Relaxed point defects in AlNSiC (Pmn21)

Each is one defect in a periodic cell, named by the atoms that it adds and removes. Nearby atoms may have rearranged, and its site needn't be the most stable one. Unless it was free, the lattice is the bulk crystal's, which may come from another functional.

One interstitial C atom (Al16C17N16Si16, charge -2), loosely relaxed in r2SCAN+rVV10:
65
Lattice="-6.1677 5.341 5.0319 -6.1677 5.341 -5.0319 -6.1677 -5.341 5.0319" pbc="T T T"
N -6.165 5.257 -3.557
Al -7.681 4.883 -2.474
Si -9.212 7.568 -2.538
C -9.279 2.268 -0.667
C -6.166 2.284 -0.685
C -3.051 2.267 -0.666
C -9.224 7.624 -0.672
N -10.804 4.855 -0.567
N -7.791 4.753 -0.488
Al -9.313 0.439 0.026
Al -6.167 0.449 0.035
Al -3.022 0.438 0.027
Si -10.803 3.117 -0.027
Si -7.728 3.068 -0.01
Si -4.604 3.067 -0.012
Al -12.333 5.788 0.043
Al -9.251 5.779 0.034
Si -10.783 8.453 -0.039
C -7.709 2.988 1.841
C -4.622 2.988 1.839
C -13.897 3.143 1.83
C -10.77 3.144 1.829
C -13.914 8.348 1.843
C -10.751 8.347 1.841
N -9.273 0.498 1.949
N -3.059 0.5 1.949
N -9.237 5.854 1.943
N -6.165 0.484 1.961
N -12.334 5.847 1.969
Al -7.701 4.869 2.427
Si -9.288 2.225 2.491
Si -6.166 2.209 2.496
Si -12.332 7.589 2.476
Si -9.234 7.561 2.502
Al -10.819 -0.458 2.557
Al -7.725 -0.429 2.552
Al -4.606 -0.43 2.552
Si -12.334 2.471 2.618
Al -13.906 4.946 2.564
Al -10.762 4.946 2.564
C -12.334 0.746 2.706
C -6.167 -3.042 4.325
N -16.915 4.787 4.326
N -7.754 4.788 4.327
C -9.274 2.284 4.357
C -6.167 2.28 4.362
N -10.708 -0.588 4.545
N -7.696 -0.485 4.465
C -12.334 2.511 4.481
N -13.909 4.891 4.49
N -10.761 4.89 4.49
Al -12.333 0.475 4.696
Al -6.166 -4.962 4.813
Si -7.696 -2.222 5.006
Si -7.717 3.113 4.994
Al -9.249 0.44 5.065
Si -13.896 3.17 5.054
Si -10.772 3.169 5.053
N -12.333 0.512 6.933
C -13.893 3.077 6.901
C -10.775 3.077 6.9
N -9.262 0.515 6.974
Al -10.797 -0.472 7.458
Si -12.333 2.228 7.475
Si -9.266 2.221 7.533

One interstitial C atom (Al16C17N16Si16, charge -4), loosely relaxed in r2SCAN+rVV10:
65
Lattice="-6.1677 5.341 5.0319 -6.1677 5.341 -5.0319 -6.1677 -5.341 5.0319" pbc="T T T"
Al -7.739 4.819 -2.527
C -9.25 2.237 -0.751
C -6.171 2.315 -0.686
N -10.853 4.864 -0.674
N -7.648 4.862 -0.675
C -9.25 7.584 -0.652
C -3.083 2.385 -0.633
Al -3.083 0.465 -0.062
Al -9.251 0.464 0.013
Al -6.147 0.466 -0.015
Si -4.647 3.13 -0.017
Al -12.303 5.773 0.032
Si -10.771 8.446 -0.004
Si -10.671 3.189 0.129
Si -7.829 3.188 0.129
Al -9.251 5.644 0.177
C -9.25 3.987 1.214
C -13.882 8.33 1.783
N -12.427 0.43 1.908
N -6.074 0.428 1.908
N -3.083 0.479 1.901
N -9.251 0.553 1.919
C -7.421 2.849 1.931
C -11.081 2.851 1.931
C -13.934 3.042 1.85
C -4.568 3.042 1.851
N -12.292 5.83 1.948
C -10.809 8.502 1.853
N -9.253 6.148 2.116
Si -9.251 2.437 2.348
Al -10.655 4.798 2.418
Al -7.848 4.797 2.418
Al -4.595 -0.522 2.506
Al -10.818 -0.343 2.525
Al -7.684 -0.344 2.524
Si -12.507 2.119 2.535
Si -5.995 2.118 2.535
Si -3.083 2.201 2.498
Al -13.846 4.88 2.527
Si -12.311 7.579 2.493
Si -9.251 7.763 2.552
C -6.162 -3.026 4.346
C -9.251 2.318 4.277
C -12.39 2.26 4.393
C -6.112 2.26 4.393
N -10.786 4.826 4.423
N -7.716 4.827 4.422
N -10.799 -0.466 4.468
N -7.703 -0.466 4.468
N -16.963 4.835 4.451
N -13.874 4.835 4.451
Si -10.8 3.099 4.937
Si -7.702 3.099 4.937
Al -6.187 -4.875 5.016
Si -7.686 -2.211 5.015
Al -9.251 0.479 5.013
Si -13.898 3.106 5.028
Al -12.367 0.432 5.064
C -10.787 2.989 6.815
N -9.252 0.455 6.937
C -13.861 3.16 6.885
N -12.379 0.489 6.981
Si -12.358 2.238 7.525
Si -9.25 2.18 7.489
Al -10.824 -0.462 7.559

One interstitial C atom (Al16C17N16Si16, charge +1, atomic moments summing to 0.5 μB), loosely relaxed in r2SCAN+rVV10:
65
Lattice="-6.1677 5.341 5.0319 -6.1677 5.341 -5.0319 -6.1677 -5.341 5.0319" pbc="T T T"
Al -7.694 4.883 -2.505
C -9.265 2.284 -0.68
C -6.167 2.29 -0.679
C -3.068 2.285 -0.678
C -9.229 7.649 -0.668
N -7.742 4.773 -0.567
N -10.79 4.863 -0.553
Si -10.782 3.134 -0.061
Al -9.302 0.485 0.041
Al -6.166 0.47 0.04
Al -3.03 0.487 0.042
Si -7.726 3.061 -0.027
Si -4.607 3.062 -0.027
Al -12.334 5.793 0.046
Al -9.236 5.792 0.03
Si -10.803 8.444 -0.033
N -12.334 0.389 1.755
C -7.713 3.039 1.835
C -4.619 3.039 1.836
C -13.87 3.053 1.806
C -10.796 3.054 1.806
C -13.876 8.378 1.83
C -10.792 8.378 1.83
N -9.252 5.842 1.947
N -9.271 0.514 1.971
N -6.166 0.501 1.96
N -3.062 0.514 1.971
N -12.334 5.841 1.968
Si -12.332 2.104 2.171
Al -10.807 -0.459 2.526
Si -9.269 2.24 2.49
Si -6.166 2.23 2.487
Si -3.063 2.24 2.491
Al -13.873 4.898 2.54
Al -10.795 4.899 2.54
Al -7.734 4.883 2.531
Si -15.395 7.558 2.505
Si -12.334 7.571 2.488
Si -9.273 7.559 2.506
Al -7.719 -0.404 2.574
Al -4.615 -0.405 2.573
C -12.337 1.721 3.941
C -6.166 -3.043 4.34
C -6.166 2.284 4.348
C -9.27 2.308 4.362
N -16.943 4.818 4.431
N -7.725 4.819 4.431
N -10.761 -0.566 4.465
N -7.711 -0.477 4.48
N -13.92 4.925 4.479
N -10.746 4.927 4.479
C -12.333 2.776 4.714
Al -6.166 -4.947 4.93
Si -7.718 -2.207 4.971
Si -7.697 3.103 4.999
Al -12.336 0.175 5.11
Al -9.266 0.452 5.062
Si -14.039 3.288 5.124
Si -10.627 3.289 5.12
C -13.915 3.081 6.935
C -10.755 3.08 6.932
N -12.335 0.504 6.977
N -9.248 0.501 6.979
Si -12.335 2.251 7.509
Al -10.768 -0.458 7.563

One interstitial C atom (Al16C17N16Si16, charge +3, atomic moments summing to 0.6 μB), loosely relaxed in r2SCAN+rVV10:
65
Lattice="-6.1677 5.341 5.0319 -6.1677 5.341 -5.0319 -6.1677 -5.341 5.0319" pbc="T T T"
Al -7.701 5.057 -2.611
Si -9.221 7.559 -2.51
Si -7.834 3.158 -0.971
C -9.351 2.213 -0.787
C -3.12 2.264 -0.659
N -7.737 4.882 -0.719
C -9.239 7.598 -0.655
N -10.774 4.793 -0.554
C -6.3 2.355 -0.255
Al -12.309 0.446 0.016
Al -9.245 0.429 0.045
Al -3.123 0.44 0.029
Si -10.809 3.074 -0.036
Al -12.343 5.629 0.008
Al -9.255 5.757 0.034
Si -10.71 8.479 -0.007
Al -6.178 0.353 0.138
Si -4.578 3.116 0.084
C -7.161 2.74 0.763
C -13.863 3.029 1.847
C -10.762 3.041 1.832
N -12.287 0.508 1.92
N -3.117 0.508 1.929
C -4.604 3.018 1.945
N -12.346 5.789 1.948
Si -12.312 7.507 1.852
C -10.762 8.396 1.863
N -9.243 0.49 1.977
C -7.599 2.958 2.033
N -9.245 5.808 1.968
C -13.925 8.395 1.969
N -6.147 0.455 2.073
Si -12.316 2.228 2.482
Si -9.291 2.181 2.526
Si -9.246 7.543 2.512
Al -10.797 -0.46 2.574
Al -7.722 -0.494 2.576
Al -4.594 -0.503 2.566
Al -13.893 4.861 2.575
Al -10.787 4.876 2.56
Al -7.706 4.92 2.585
Si -6.043 2.122 2.703
C -6.189 -3.069 4.348
C -12.34 2.258 4.34
C -9.262 2.274 4.383
N -10.821 -0.551 4.497
N -7.738 -0.549 4.48
N -16.951 4.824 4.481
N -13.872 4.826 4.502
N -10.821 4.834 4.478
N -7.718 4.82 4.506
C -6.162 2.249 4.598
Si -7.728 -2.273 5.017
Si -13.871 3.075 5.017
Si -10.833 3.092 4.991
Si -7.775 3.135 5.022
Al -12.359 0.417 5.051
Al -9.265 0.395 5.051
C -10.841 3.03 6.832
C -13.897 3.026 6.877
N -9.263 0.44 6.953
N -12.351 0.468 6.986
Si -9.397 2.118 7.436
Si -12.368 2.213 7.517
Al -10.805 -0.468 7.596

One interstitial C atom (Al16C17N16Si16, charge -3, atomic moments summing to 0.6 μB), loosely relaxed in r2SCAN+rVV10:
65
Lattice="-6.1677 5.341 5.0319 -6.1677 5.341 -5.0319 -6.1677 -5.341 5.0319" pbc="T T T"
Al -7.739 4.833 -2.51
C -9.25 2.233 -0.749
C -6.161 2.301 -0.7
C -9.251 7.574 -0.651
C -3.083 2.37 -0.647
N -10.831 4.832 -0.63
N -7.668 4.832 -0.633
Al -9.251 0.45 0.01
Al -6.151 0.457 -0.004
Al -3.083 0.466 -0.032
Si -4.639 3.128 -0.02
Al -12.304 5.77 0.033
Si -10.773 8.443 -0.015
Si -10.727 3.125 0.06
Si -7.771 3.125 0.056
Al -9.249 5.626 0.187
C -9.244 3.906 1.33
C -13.943 3.05 1.845
C -4.561 3.05 1.844
C -13.882 8.345 1.787
C -10.811 8.499 1.844
N -12.418 0.452 1.926
N -6.085 0.453 1.926
N -3.084 0.483 1.917
N -9.252 0.561 1.921
C -11.084 2.91 1.875
C -7.421 2.911 1.872
N -12.296 5.838 1.949
N -9.253 6.138 2.078
Si -9.254 2.397 2.362
Al -4.595 -0.507 2.524
Al -10.818 -0.35 2.527
Al -7.685 -0.35 2.527
Si -12.499 2.156 2.518
Si -6.006 2.157 2.517
Si -3.084 2.206 2.503
Al -10.676 4.838 2.468
Al -7.826 4.841 2.469
Al -13.853 4.886 2.525
Si -12.313 7.58 2.478
Si -9.252 7.759 2.535
C -6.171 -3.039 4.333
C -9.251 2.316 4.274
C -12.381 2.261 4.376
C -6.121 2.261 4.375
N -10.785 4.83 4.434
N -7.717 4.83 4.434
N -10.8 -0.472 4.465
N -7.701 -0.472 4.465
N -16.963 4.834 4.45
N -13.874 4.833 4.451
Si -10.8 3.098 4.944
Si -7.702 3.098 4.943
Al -6.183 -4.884 5.028
Si -7.695 -2.213 5.012
Al -9.251 0.474 5.015
Si -13.897 3.102 5.018
Al -12.365 0.429 5.065
C -10.788 3.005 6.82
N -9.251 0.467 6.936
C -13.859 3.158 6.877
N -12.373 0.498 6.982
Si -12.356 2.241 7.511
Si -9.251 2.186 7.482
Al -10.817 -0.455 7.557

One interstitial Al atom (Al17C16N16Si16, charge +3), loosely relaxed in r2SCAN+rVV10:
65
Lattice="-6.1677 5.341 5.0319 -6.1677 5.341 -5.0319 -6.1677 -5.341 5.0319" pbc="T T T"
Al -7.706 4.899 -2.489
C -6.102 2.239 -0.704
C -3.084 2.262 -0.688
C -9.251 7.789 -0.732
C -9.251 2.303 -0.637
N -10.735 4.814 -0.498
N -7.765 4.814 -0.5
Al -9.25 6.013 -0.221
Si -10.913 3.004 -0.134
Si -7.589 3.006 -0.132
Si -4.605 3.106 -0.032
Si -10.81 8.496 -0.028
Al -12.339 0.431 0.086
Al -9.251 0.423 0.055
Al -6.164 0.431 0.086
Al -3.083 0.447 0.084
Al -12.344 5.781 0.05
Al -9.253 4.061 1.045
C -13.862 3.065 1.824
C -10.759 3.076 1.829
C -7.744 3.076 1.828
C -4.641 3.066 1.824
C -10.789 8.371 1.827
N -9.252 5.749 1.91
C -13.874 8.395 1.87
N -12.322 0.513 1.997
N -9.251 0.468 1.98
N -6.181 0.513 1.997
N -3.083 0.526 2.022
N -12.358 5.845 1.962
Al -4.629 -0.442 2.543
Si -12.351 2.236 2.506
Si -6.151 2.236 2.506
Si -3.084 2.289 2.454
Si -12.327 7.564 2.464
Si -9.251 7.567 2.476
Al -10.793 -0.476 2.57
Al -7.709 -0.476 2.57
Si -9.252 2.114 2.58
Al -13.892 4.905 2.565
Al -10.908 4.954 2.686
Al -7.595 4.953 2.684
C -6.234 -3.103 4.327
C -12.334 2.295 4.361
C -9.251 2.272 4.398
C -6.168 2.295 4.361
N -10.799 -0.515 4.483
N -7.703 -0.515 4.483
N -10.792 4.832 4.542
N -7.711 4.831 4.542
N -16.979 4.87 4.491
N -13.859 4.87 4.491
Si -7.73 -2.235 5
Si -10.794 3.095 5.039
Si -7.708 3.095 5.039
Si -13.859 3.155 5.005
Al -12.326 0.441 5.082
Al -9.251 0.42 5.097
C -13.881 3.03 6.859
C -10.796 3.054 6.902
N -12.313 0.504 6.993
N -9.251 0.514 7.023
Si -12.343 2.223 7.496
Si -9.251 2.235 7.523
Al -10.779 -0.436 7.597

One interstitial Al atom (Al17C16N16Si16, charge +2, atomic moments summing to 0.4 μB), loosely relaxed in r2SCAN+rVV10:
65
Lattice="-6.1677 5.341 5.0319 -6.1677 5.341 -5.0319 -6.1677 -5.341 5.0319" pbc="T T T"
Al -7.685 4.909 -2.525
C -9.251 2.262 -0.688
C -6.136 2.269 -0.693
C -3.083 2.277 -0.673
C -9.251 7.69 -0.703
N -10.849 4.857 -0.613
N -7.654 4.857 -0.612
Al -9.252 5.859 -0.191
Si -10.846 3.089 -0.144
Si -7.655 3.088 -0.144
Al -9.252 0.427 0.037
Si -4.616 3.107 -0.026
Al -12.362 5.789 0.028
Si -10.797 8.461 -0.025
Al -12.305 0.454 0.069
Al -6.198 0.454 0.069
Al -3.084 0.457 0.071
Al -9.251 4.04 1.288
C -13.864 3.057 1.835
C -4.638 3.057 1.835
C -10.789 8.366 1.835
C -10.776 3.072 1.861
C -7.726 3.072 1.86
C -13.878 8.394 1.853
N -12.301 0.526 1.964
N -9.251 0.452 1.977
N -6.201 0.526 1.964
N -3.084 0.519 1.988
N -9.252 5.771 1.985
N -12.379 5.855 1.959
Al -4.65 -0.432 2.507
Si -12.351 2.23 2.51
Si -6.152 2.23 2.51
Si -3.083 2.263 2.472
Si -12.34 7.578 2.477
Si -9.251 7.581 2.5
Al -10.803 -0.481 2.567
Al -7.7 -0.481 2.567
Si -9.251 2.076 2.607
Al -13.904 4.897 2.559
Al -10.947 4.981 2.708
Al -7.556 4.982 2.708
C -6.198 -3.072 4.339
C -12.331 2.299 4.362
C -9.251 2.273 4.408
C -6.171 2.299 4.361
N -10.785 -0.515 4.481
N -7.717 -0.515 4.481
N -16.963 4.842 4.486
N -13.875 4.842 4.486
N -10.807 4.846 4.551
N -7.696 4.847 4.551
Si -7.718 -2.234 5.006
Si -13.872 3.12 5.007
Si -10.803 3.101 5.036
Si -7.7 3.102 5.036
Al -12.308 0.448 5.06
Al -9.251 0.411 5.089
C -13.881 3.025 6.866
C -10.792 3.053 6.885
N -12.292 0.514 6.991
N -9.251 0.498 6.994
Si -12.331 2.237 7.509
Si -9.251 2.222 7.511
Al -10.767 -0.444 7.591

One interstitial Si atom (Al16C16N16Si17, charge +4), loosely relaxed in r2SCAN+rVV10:
65
Lattice="-6.1677 5.341 5.0319 -6.1677 5.341 -5.0319 -6.1677 -5.341 5.0319" pbc="T T T"
Al -7.714 4.946 -2.523
C -6.194 2.316 -0.675
C -3.087 2.284 -0.68
C -9.259 7.688 -0.674
C -9.193 2.299 -0.607
N -10.801 4.836 -0.568
N -7.718 4.929 -0.598
Al -5.994 0.431 -0.14
Si -7.671 3.283 -0.133
Al -12.352 0.443 0.036
Al -3.049 0.451 0.033
Si -10.817 3.114 0.007
Si -4.609 3.114 -0.037
Al -9.273 5.841 0.016
Si -10.811 8.451 -0.025
Al -12.32 5.781 0.069
Si -7.964 1.211 0.95
N -6.362 0.547 1.842
C -7.746 2.95 1.779
C -4.642 3.011 1.812
C -13.873 8.416 1.846
C -10.792 8.412 1.841
C -13.888 3.031 1.861
C -10.818 3.064 1.861
N -9.256 5.843 1.931
N -12.318 0.52 1.961
N -3.12 0.516 1.958
N -9.156 0.556 2.05
N -12.308 5.864 1.993
Al -10.783 -0.431 2.527
Al -4.637 -0.446 2.545
Si -12.353 2.239 2.512
Si -3.092 2.239 2.502
Si -6.133 2.259 2.537
Al -13.798 4.863 2.467
Al -10.76 4.903 2.525
Al -7.746 4.916 2.536
Si -12.334 7.602 2.469
Si -9.26 7.565 2.49
Si -9.366 2.295 2.636
Al -7.73 -0.577 2.734
Al -15.565 5.719 4.202
C -6.161 -3.063 4.368
C -9.265 2.281 4.445
C -6.178 2.263 4.364
C -12.348 2.36 4.372
N -17.08 4.791 4.377
N -10.712 4.815 4.448
N -7.71 4.816 4.45
N -10.792 -0.487 4.487
N -7.711 -0.514 4.597
N -13.882 4.972 4.552
Si -7.712 -2.273 5.042
Al -12.339 0.512 5.032
Si -10.799 3.118 5.042
Si -7.708 3.115 5.016
Al -9.266 0.43 5.125
Si -13.895 3.127 5.058
N -12.394 0.497 6.944
C -13.884 3.045 6.901
C -10.814 3.056 6.907
N -9.285 0.483 7.179
Al -10.949 -0.521 7.473
Si -12.355 2.212 7.54
Si -9.24 2.307 7.498

One interstitial Si atom (Al16C16N16Si17, charge +3, atomic moments summing to 0.6 μB), loosely relaxed in r2SCAN+rVV10:
65
Lattice="-6.1677 5.341 5.0319 -6.1677 5.341 -5.0319 -6.1677 -5.341 5.0319" pbc="T T T"
Al -7.718 4.941 -2.518
C -6.172 2.33 -0.7
C -3.09 2.286 -0.694
C -9.267 2.37 -0.703
C -9.27 7.637 -0.684
N -10.824 4.854 -0.572
N -7.718 4.901 -0.589
Al -6.129 0.417 -0.198
Si -7.708 3.219 -0.16
Al -12.33 0.45 0.026
Al -3.084 0.452 0.024
Si -10.828 3.127 -0.033
Si -4.616 3.115 -0.049
Al -9.278 5.809 0.013
Si -10.781 8.467 -0.021
Al -12.327 5.804 0.06
Si -7.858 1.263 1.229
C -13.892 2.995 1.837
C -7.743 3.002 1.824
C -4.623 3.043 1.814
C -10.834 3.073 1.838
C -13.88 8.425 1.84
C -10.785 8.415 1.834
N -12.315 0.508 1.948
N -6.328 0.539 1.938
N -3.128 0.506 1.947
N -9.26 5.831 1.934
N -12.325 5.871 1.969
N -9.163 0.554 2.135
Al -13.831 4.841 2.429
Al -10.792 -0.439 2.546
Al -4.649 -0.442 2.543
Si -12.356 2.222 2.497
Si -3.092 2.223 2.495
Al -10.789 4.915 2.523
Al -7.733 4.932 2.548
Si -12.336 7.609 2.461
Si -9.265 7.557 2.475
Si -6.088 2.311 2.58
Si -9.401 2.334 2.658
Al -7.73 -0.641 2.764
C -6.176 -3.057 4.346
C -12.331 2.293 4.353
C -9.271 2.318 4.449
C -6.174 2.306 4.386
N -17.001 4.826 4.413
N -13.845 4.769 4.351
N -10.767 4.834 4.447
Al -15.432 5.758 4.426
N -10.785 -0.49 4.485
N -7.711 4.843 4.458
N -7.714 -0.518 4.607
Si -7.717 -2.291 5.04
Al -12.334 0.469 5.043
Si -13.885 3.083 4.984
Si -10.831 3.131 5.03
Si -7.712 3.145 5.025
Al -9.27 0.451 5.116
C -13.89 3.026 6.855
C -10.836 3.071 6.876
N -12.367 0.487 6.96
N -9.269 0.511 7.105
Al -10.868 -0.471 7.516
Si -12.354 2.212 7.516
Si -9.266 2.307 7.482

N in place of one Al atom (Al15C16N17Si16, charge +2), loosely relaxed in r2SCAN+rVV10:
64
Lattice="-6.1677 5.341 5.0319 -6.1677 5.341 -5.0319 -6.1677 -5.341 5.0319" pbc="T T T"
Al -7.704 4.92 -2.479
C -9.222 2.29 -0.698
C -6.165 2.312 -0.681
C -3.109 2.292 -0.699
C -9.3 7.7 -0.678
N -10.833 4.76 -0.57
N -7.742 4.856 -0.549
Al -6.165 0.462 0.019
Si -10.741 3.041 -0.017
Si -7.701 3.13 -0.033
Si -4.629 3.131 -0.034
Al -9.292 5.786 0.017
Si -10.875 8.45 -0.009
Al -9.292 0.496 0.052
Al -3.038 0.499 0.052
Al -12.334 5.74 0.05
C -13.874 3.041 1.829
C -10.793 3.041 1.828
C -7.703 3.06 1.839
C -4.629 3.061 1.838
C -13.869 8.421 1.831
C -10.798 8.422 1.829
N -6.166 0.504 1.942
N -9.259 5.849 1.949
N -9.247 0.511 1.964
N -3.084 0.511 1.964
N -12.333 5.851 1.974
N -12.334 0.521 2.171
Al -7.683 4.924 2.424
Al -7.697 -0.445 2.535
Al -4.634 -0.444 2.535
Si -12.333 2.227 2.495
Si -9.24 2.244 2.483
Si -6.165 2.223 2.47
Si -3.093 2.245 2.482
Al -13.878 4.896 2.549
Al -10.789 4.895 2.549
Si -12.333 7.59 2.495
Si -9.266 7.576 2.472
Al -10.795 -0.421 2.552
C -6.166 2.248 4.342
C -6.166 -3.431 4.398
C -12.334 2.352 4.364
C -9.201 2.358 4.354
N -17.265 5.052 4.445
N -7.4 5.06 4.446
N -7.666 -0.581 4.461
N -10.757 -0.484 4.482
N -13.929 4.859 4.481
N -10.736 4.859 4.481
N -6.17 -4.857 4.658
Al -12.334 0.465 4.946
Si -7.758 -2.299 5.015
Al -9.207 0.444 5.049
Si -13.888 3.138 5.001
Si -10.78 3.139 5.001
Si -7.627 3.099 5.025
N -12.334 0.501 6.873
C -13.871 3.042 6.889
C -10.796 3.043 6.889
N -9.241 0.509 6.981
Si -12.333 2.179 7.379
Al -10.816 -0.417 7.457
Si -9.234 2.235 7.506

N in place of one Al atom (Al15C16N17Si16, charge -2), loosely relaxed in r2SCAN+rVV10:
64
Lattice="-6.1677 5.341 5.0319 -6.1677 5.341 -5.0319 -6.1677 -5.341 5.0319" pbc="T T T"
Al -7.684 4.922 -2.479
C -9.245 2.249 -0.688
C -6.169 2.305 -0.698
C -3.138 2.326 -0.724
C -9.216 7.573 -0.681
N -10.849 4.735 -0.569
N -7.772 4.785 -0.528
Si -10.756 8.485 -0.078
Al -9.277 0.405 0.012
Al -6.122 0.454 0.019
Al -2.899 0.544 0.031
Si -10.836 2.959 -0.036
Si -7.722 3.086 -0.033
Si -4.624 3.124 -0.029
Al -9.285 5.732 0.017
Al -12.33 5.76 0.037
C -13.868 3.047 1.833
C -10.799 3.023 1.829
C -7.702 3.023 1.826
C -4.618 3.031 1.826
C -13.86 8.428 1.81
C -10.789 8.403 1.799
N -6.155 0.489 1.949
N -9.263 5.843 1.924
N -9.235 0.497 1.959
N -3.077 0.49 1.961
N -12.321 5.843 1.966
Al -7.664 4.912 2.413
Al -7.699 -0.455 2.546
Al -4.618 -0.462 2.54
Si -9.244 2.226 2.484
Si -6.151 2.221 2.479
Si -3.072 2.22 2.492
Si -12.318 7.595 2.465
Si -9.271 7.579 2.463
Al -10.773 -0.45 2.559
N -12.303 0.513 2.597
Si -12.328 2.233 2.559
Al -13.876 4.894 2.559
Al -10.768 4.886 2.566
C -6.316 -3.298 4.325
C -6.127 2.26 4.342
N -7.637 4.912 4.299
C -9.209 2.345 4.352
C -12.301 2.435 4.409
N -16.794 4.748 4.367
N -10.702 -0.516 4.507
N -7.689 -0.513 4.47
N -13.843 4.86 4.48
N -10.707 4.895 4.496
Al -12.315 0.469 4.778
Si -7.755 -2.282 4.988
Si -13.865 3.13 5.012
Si -10.758 3.173 5.031
Si -7.622 3.175 4.97
N -6.998 -4.503 5.053
Al -9.215 0.467 5.063
N -12.31 0.487 6.839
C -13.89 3.05 6.865
C -10.793 3.041 6.9
N -9.219 0.521 6.966
Si -12.361 2.151 7.456
Si -9.235 2.232 7.51
Al -10.796 -0.438 7.572

N in place of one Al atom (Al15C16N17Si16, charge -4), loosely relaxed in r2SCAN+rVV10:
64
Lattice="-6.1677 5.341 5.0319 -6.1677 5.341 -5.0319 -6.1677 -5.341 5.0319" pbc="T T T"
Al -7.728 4.855 -2.468
C -9.257 2.287 -0.718
C -6.184 2.287 -0.707
C -3.119 2.271 -0.714
C -9.211 7.562 -0.696
N -10.791 4.851 -0.561
N -7.791 4.769 -0.524
Si -10.774 8.445 -0.104
Al -6.2 0.444 0.021
Al -3.023 0.427 0.01
Al -9.472 0.472 0.004
Si -10.815 3.015 0.034
Si -7.737 3.081 -0.03
Si -4.635 3.077 -0.036
Al -12.334 5.755 0.017
Al -9.258 5.755 0.042
N -11.832 1.549 0.391
C -7.686 3.016 1.827
C -4.623 2.989 1.809
C -13.895 3.053 1.771
C -13.884 8.376 1.804
C -10.793 8.375 1.791
N -9.288 0.511 1.94
N -6.174 0.479 1.946
N -3.079 0.474 1.941
C -10.693 3.183 1.899
N -9.238 5.869 1.947
N -12.343 5.834 1.955
Si -12.263 2.126 2.169
Al -10.796 -0.479 2.549
Al -7.736 -0.434 2.507
Si -6.161 2.208 2.482
Si -3.058 2.204 2.474
Si -9.253 2.256 2.5
Si -12.345 7.575 2.453
Si -9.248 7.576 2.458
Al -4.629 -0.476 2.559
N -12.349 0.429 2.631
Al -13.898 4.871 2.567
Al -10.764 4.946 2.598
Al -7.669 4.903 2.551
C -6.24 -2.954 4.304
C -6.174 2.252 4.339
C -12.335 2.423 4.307
N -16.795 4.656 4.281
N -7.738 -0.47 4.43
C -9.269 2.257 4.355
N -7.85 4.748 4.376
N -10.725 -0.568 4.501
N -13.92 4.881 4.484
N -10.804 4.894 4.505
Al -12.349 0.478 4.709
Si -7.778 -2.203 4.948
Si -13.862 3.13 4.972
Si -10.815 3.129 4.974
Si -7.717 3.142 4.958
Al -9.264 0.445 5.06
C -10.79 3.041 6.847
N -12.33 0.486 6.87
C -13.878 3.065 6.858
N -9.244 0.497 6.956
Al -10.82 -0.471 7.529
Si -12.338 2.173 7.485
Si -9.257 2.221 7.495

N in place of one Al atom (Al15C16N17Si16, charge +1, atomic moments summing to 0.7 μB), loosely relaxed in r2SCAN+rVV10:
64
Lattice="-6.1677 5.341 5.0319 -6.1677 5.341 -5.0319 -6.1677 -5.341 5.0319" pbc="T T T"
Al -7.7 4.92 -2.471
C -9.231 2.288 -0.693
C -6.166 2.313 -0.683
C -3.101 2.288 -0.693
C -9.295 7.7 -0.678
N -10.837 4.762 -0.569
N -7.757 4.849 -0.544
Al -9.31 0.488 0.047
Al -6.166 0.462 0.018
Al -3.023 0.488 0.047
Si -10.768 3.029 -0.018
Si -7.708 3.127 -0.031
Si -4.623 3.127 -0.031
Al -12.334 5.747 0.048
Al -9.296 5.787 0.02
Si -10.869 8.467 -0.014
C -13.87 3.043 1.832
C -10.797 3.042 1.832
C -7.704 3.056 1.835
C -4.627 3.056 1.835
C -13.869 8.423 1.831
C -10.798 8.423 1.831
N -6.166 0.502 1.944
N -9.26 5.852 1.946
N -9.251 0.511 1.964
N -3.081 0.51 1.964
N -12.333 5.851 1.973
N -12.334 0.519 2.24
Al -7.676 4.926 2.424
Al -7.701 -0.449 2.535
Al -4.631 -0.449 2.535
Si -12.333 2.225 2.512
Si -9.243 2.248 2.483
Si -6.166 2.226 2.47
Si -3.088 2.248 2.483
Al -13.881 4.895 2.549
Al -10.786 4.894 2.549
Si -12.333 7.593 2.491
Si -9.26 7.58 2.476
Al -10.8 -0.421 2.56
C -6.166 -3.4 4.338
C -6.166 2.255 4.342
C -12.333 2.377 4.372
C -9.204 2.359 4.355
N -17.238 5.022 4.413
N -7.428 5.023 4.414
N -7.663 -0.579 4.463
N -10.743 -0.492 4.488
N -13.933 4.865 4.48
N -10.735 4.865 4.481
N -6.167 -4.885 4.67
Al -12.334 0.472 4.914
Si -7.731 -2.312 5.014
Si -13.885 3.143 5.014
Si -10.782 3.143 5.015
Si -7.629 3.126 5.018
Al -9.203 0.446 5.051
N -12.334 0.502 6.848
C -13.875 3.048 6.883
C -10.792 3.047 6.883
N -9.24 0.511 6.978
Si -12.334 2.174 7.419
Al -10.823 -0.415 7.456
Si -9.239 2.239 7.508
